Relaxed crystal structures

SnGeTeSe (R3m), relaxed in r2SCAN+rVV10:
{"group": "R3m", "cell": {"a": 4.196, "c": 21.694}, "sites": [["Te", "3a", 0, 0, 0], ["Ge", "3a", 0, 0, 0.7345], ["Se", "3a", 0, 0, 0.4914], ["Sn", "3a", 0, 0, 0.2251]]}

Al2TeSe (R3m), relaxed in r2SCAN+rVV10:
{"group": "R3m", "cell": {"a": 3.918, "c": 25.395}, "sites": [["Al", "3a", 0, 0, 0], ["Al", "3a", 0, 0, 0.1011], ["Te", "3a", 0, 0, 0.8206], ["Se", "3a", 0, 0, 0.6247]]}

Ca2TeSe (R-3m), relaxed in r2SCAN+rVV10:
{"group": "R-3m", "cell": {"a": 4.328, "c": 21.287}, "sites": [["Te", "3a", 0, 0, 0], ["Se", "3b", 0, 0, 0.5], ["Ca", "6c", 0, 0, 0.2445]]}

ReTeSe (F-43m), relaxed in r2SCAN+rVV10:
{"group": "F-43m", "cell": {"a": 10.238}, "sites": [["Re", "16e", 0.4013, 0.4013, 0.4013], ["Se", "16e", 0.6346, 0.6346, 0.6346], ["Te", "16e", 0.129, 0.129, 0.129]]}

ThMo6Te6Se2 (R-3), relaxed in r2SCAN+rVV10:
{"group": "R-3", "cell": {"a": 10.091, "c": 12.125}, "sites": [["Th", "3a", 0, 0, 0], ["Mo", "18f", 0.0132, 0.1581, 0.4074], ["Te", "18f", 0.3405, 0.3027, 0.4159], ["Se", "6c", 0, 0, 0.2392]]}

ThMo6Te3Se5 (R3), relaxed in r2SCAN+rVV10:
{"group": "R3", "cell": {"a": 9.802, "c": 12.042}, "sites": [["Th", "3a", 0, 0, 0.992], ["Mo", "9b", 0.0149, 0.1648, 0.403], ["Mo", "9b", 0.9855, 0.8382, 0.5877], ["Te", "9b", 0.349, 0.3072, 0.4128], ["Se", "9b", 0.6711, 0.7087, 0.5805], ["Se", "3a", 0, 0, 0.2358], ["Se", "3a", 0, 0, 0.7569]]}

NaMo3Re3Te6Se2 (R3), relaxed in r2SCAN+rVV10:
{"group": "R3", "cell": {"a": 10.211, "c": 11.896}, "sites": [["Na", "3a", 0, 0, 0], ["Mo", "9b", 0.0093, 0.1532, 0.4051], ["Re", "9b", 0.9902, 0.8459, 0.5921], ["Te", "9b", 0.3331, 0.3009, 0.4128], ["Te", "9b", 0.6749, 0.7043, 0.5871], ["Se", "3a", 0, 0, 0.2358], ["Se", "3a", 0, 0, 0.7587]]}

NaMo3Tc3Te6Se2 (R3), relaxed in r2SCAN+rVV10:
{"group": "R3", "cell": {"a": 10.173, "c": 11.917}, "sites": [["Na", "3a", 0, 0, 0], ["Mo", "9b", 0.0095, 0.1532, 0.4066], ["Tc", "9b", 0.9903, 0.8445, 0.5942], ["Te", "9b", 0.3324, 0.3011, 0.4147], ["Te", "9b", 0.6762, 0.7047, 0.5882], ["Se", "3a", 0, 0, 0.2372], ["Se", "3a", 0, 0, 0.757]]}

NaMo3Tc3Te3Se5 (R3), relaxed in r2SCAN+rVV10:
{"group": "R3", "cell": {"a": 9.919, "c": 11.74}, "sites": [["Na", "3a", 0, 0, 0], ["Mo", "9b", 0.0109, 0.1587, 0.4079], ["Tc", "9b", 0.9909, 0.8428, 0.5961], ["Te", "9b", 0.3432, 0.3043, 0.4167], ["Se", "9b", 0.6939, 0.7141, 0.5907], ["Se", "3a", 0, 0, 0.238], ["Se", "3a", 0, 0, 0.7626]]}

NaMo3Tc3Te3Se3S2 (R3), relaxed in r2SCAN+rVV10:
{"group": "R3", "cell": {"a": 9.909, "c": 11.513}, "sites": [["Na", "3a", 0, 0, 0], ["Mo", "9b", 0.0114, 0.1578, 0.4063], ["Tc", "9b", 0.9907, 0.8438, 0.5992], ["Te", "9b", 0.3446, 0.3042, 0.4186], ["Se", "9b", 0.6928, 0.714, 0.5913], ["S", "3a", 0, 0, 0.2448], ["S", "3a", 0, 0, 0.7569]]}

NaMo3Tc3Te3Se5 (P1), relaxed in r2SCAN+rVV10:
{"group": "P1", "cell": {"a": 6.803, "b": 6.916, "c": 7.099, "alpha": 92.9, "beta": 90.04, "gamma": 93.21}, "sites": [["Na", "1a", 0, 0, 0], ["Mo", "1a", 0.27, 0.465, 0.4804], ["Mo", "1a", 0.7881, 0.6347, 0.3751], ["Mo", "1a", 0.5797, 0.2959, 0.3428], ["Tc", "1a", 0.4776, 0.8024, 0.5143], ["Tc", "1a", 0.6141, 0.4987, 0.6748], ["Tc", "1a", 0.4474, 0.6033, 0.1824], ["Te", "1a", 0.7758, 0.4304, 0.031], ["Te", "1a", 0.2864, 0.6695, 0.822], ["Te", "1a", 0.3909, 0.1636, 0.6767], ["Se", "1a", 0.6444, 0.9241, 0.2169], ["Se", "1a", 0.8989, 0.3256, 0.5348], ["Se", "1a", 0.1623, 0.7792, 0.3209], ["Se", "1a", 0.2609, 0.2829, 0.1652], ["Se", "1a", 0.7952, 0.8233, 0.6872]]}
